Relaxed surfaces of LiTcO4 (P-1)

Miller indices refer to the conventional cell with roughly a = 6.9 Å, b = 8.4 Å, c = 9.6 Å, alpha = 96.9°, beta = 106.6°, gamma = 101.5°. A slab's termination, or an adsorbate's site, needn't be the most stable one. Unless it was free, the lattice is the bulk crystal's, which may come from another functional.

A (1-11) slab (18 Li, 72 O and 18 Tc atoms), relaxed in r2SCAN:
108
Lattice="9.7318 0 0 3.1429 11.5461 0 0 0 30.2565" pbc="T T F"
O 4.071 1.802 7.269
O 6.206 7.399 7.814
O 1.429 1.948 8.109
O 9.121 6.364 8.475
Tc 3.059 1.745 8.606
O 3.968 8.109 9.244
O 3.235 0.226 9.39
Li 9.851 2.541 9.411
Tc 5.611 7.65 9.361
O 3.478 3.036 9.703
O 10.433 4.363 9.902
O 8.065 1.969 9.979
Tc 9.783 5.98 9.969
O 6.528 8.866 10.152
Li 4.633 4.468 10.259
O 5.684 6.15 10.273
O 11.003 7.119 10.364
Li 2.584 8.682 10.567
O 3.599 10.554 10.567
O 5.684 0.783 10.847
Li 7.246 10.627 10.781
O 1.116 1.692 10.981
Tc 6.839 1.987 11.176
O 6.104 3.557 11.199
O 8.536 6.041 11.151
Li 2.063 3.525 11.321
O 3.252 5.194 11.51
Tc 1.099 0.109 11.68
O 10.915 9.72 11.717
Li 6.84 5.422 11.865
O 3.604 7.906 12.171
O 5.827 11.167 12.166
O 8.252 9.839 12.493
O 7.536 1.695 12.703
O 10.37 4.051 12.733
Tc 3.73 6.303 12.74
O 3.22 2.666 12.833
Tc 9.869 9.59 13.049
O 0.111 0.123 13.063
O 5.356 5.964 13.2
O 7.745 4.547 13.564
O 10.031 8.038 13.742
Li 6.806 10.464 13.82
Tc 9.338 4.144 14.081
O 2.715 6.104 14.086
O 10.279 10.791 14.215
O 4.459 0.712 14.381
Li 8.391 0.834 14.394
Tc 3.763 2.294 14.405
O 5.139 9.913 14.784
O 9.326 2.62 14.906
O 4.923 3.452 14.879
Li 6.218 5.176 14.949
O 9.922 5.337 15.133
O 7.372 6.905 15.124
Li 11.076 7.067 15.308
O 2.64 8.791 15.378
O 7.969 9.622 15.35
O 2.423 2.33 15.472
Tc 3.8 9.948 15.852
Li 8.903 11.408 15.863
O 12.835 11.53 15.875
O 7.015 1.451 16.042
O 4.847 6.138 16.171
Tc 7.956 8.098 16.176
Li 0.757 1.779 16.437
O 7.263 4.205 16.514
O 9.549 7.695 16.693
O 2.206 6.279 17.057
O 4.309 0.574 17.193
Tc 7.425 2.652 17.207
O 4.342 9.576 17.424
Tc 3.832 5.939 17.516
O 6.924 8.191 17.524
O 9.758 10.548 17.554
O 9.042 2.404 17.764
O 1.736 1.075 18.091
O 3.958 4.336 18.085
Li 10.454 6.821 18.391
O 6.379 2.522 18.539
Tc 3.32 0.587 18.576
O 4.31 7.049 18.747
Li 5.499 8.717 18.936
O 8.758 6.202 19.106
O 11.19 8.685 19.057
Tc 10.455 10.256 19.08
O 6.446 10.55 19.275
O 11.61 11.459 19.41
Li 10.048 1.616 19.476
O 3.963 1.688 19.69
Li 4.979 3.56 19.69
O 6.291 5.123 19.893
O 1.878 6.093 19.984
Li 2.93 7.774 19.997
O 1.035 3.377 20.104
Tc 7.511 6.262 20.288
O 9.229 10.274 20.277
O 6.861 7.879 20.355
O 4.085 9.207 20.554
Li 7.443 9.701 20.846
O 1.185 0.471 20.867
Tc 1.952 4.592 20.895
O 3.595 4.133 21.013
Tc 4.504 10.497 21.65
O 8.173 5.878 21.782
O 6.134 10.294 22.148
O 1.356 4.843 22.442
O 3.491 10.44 22.987

A (1-10) slab (12 Li, 48 O and 12 Tc atoms), relaxed in r2SCAN:
72
Lattice="9.7318 0 0 -2.9194 9.1348 0 0 0 27.338" pbc="T T F"
O 3.526 8.59 7.222
O 2.946 6.006 8.012
O 6.345 4.158 8.462
Tc 3.548 7.53 8.526
Li 6.436 5.981 8.804
O 7.92 1.88 8.917
Li 2.029 4.571 8.991
O 5.179 7.332 9.116
O 1.369 2.723 9.225
Tc 6.706 2.864 9.554
O 0.434 5.562 9.588
O 2.574 8.144 9.79
O 5.3 1.926 9.854
O 0.534 0.25 10.239
O 7.613 6.488 10.214
Tc 1.17 1.777 10.639
O 3.152 4.644 10.607
Li 4.363 0.386 10.709
Tc -0.489 6.368 10.769
O 7.263 3.555 11.024
O 0.137 7.923 11.008
Li 6.126 7.9 11.009
O 2.724 1.563 11.372
O 0.138 2.564 11.749
O 7.764 0.108 11.853
O 4.907 6.294 11.979
Tc 3.729 5.077 12.156
O -0.413 5.499 12.254
O 5.114 0.587 12.55
Li 8.377 3.662 12.692
O 4.403 3.683 12.921
O 7.239 7.761 12.876
Tc 6.751 0.631 13.114
O 2.42 5.669 13.085
Li 3.656 1.813 13.19
O 7.177 2.236 13.551
O 6.974 5.123 13.787
Li 0.764 5.546 14.148
Tc 7.401 6.728 14.224
O 2 1.69 14.253
O 0.017 3.677 14.417
O 3.993 8.733 14.462
Li 5.774 3.697 14.646
O -0.694 6.772 14.788
O 4.832 1.861 15.084
Tc 0.69 2.282 15.182
O 9.245 1.066 15.359
O 6.387 7.251 15.485
O 4.282 4.795 15.589
O 1.696 5.796 15.966
O 6.889 3.804 16.314
O 1.363 8.571 16.33
Li 5.105 8.594 16.328
Tc 4.908 0.991 16.569
Li 0.056 6.973 16.629
O 1.267 2.715 16.731
Tc 3.249 5.582 16.699
O 6.539 0.871 17.124
O 3.885 7.109 17.099
O -0.881 5.433 17.484
O -1.074 8.35 17.548
O 3.985 1.798 17.75
Tc 7.445 4.495 17.784
O 3.051 4.636 18.113
O 8.972 0.027 18.222
Li 2.391 2.788 18.347
O 6.231 5.48 18.421
Li 7.715 1.378 18.534
Tc -2.048 8.964 18.812
O 7.807 3.202 18.876
O 1.473 1.354 19.326
O -2.026 7.905 20.116
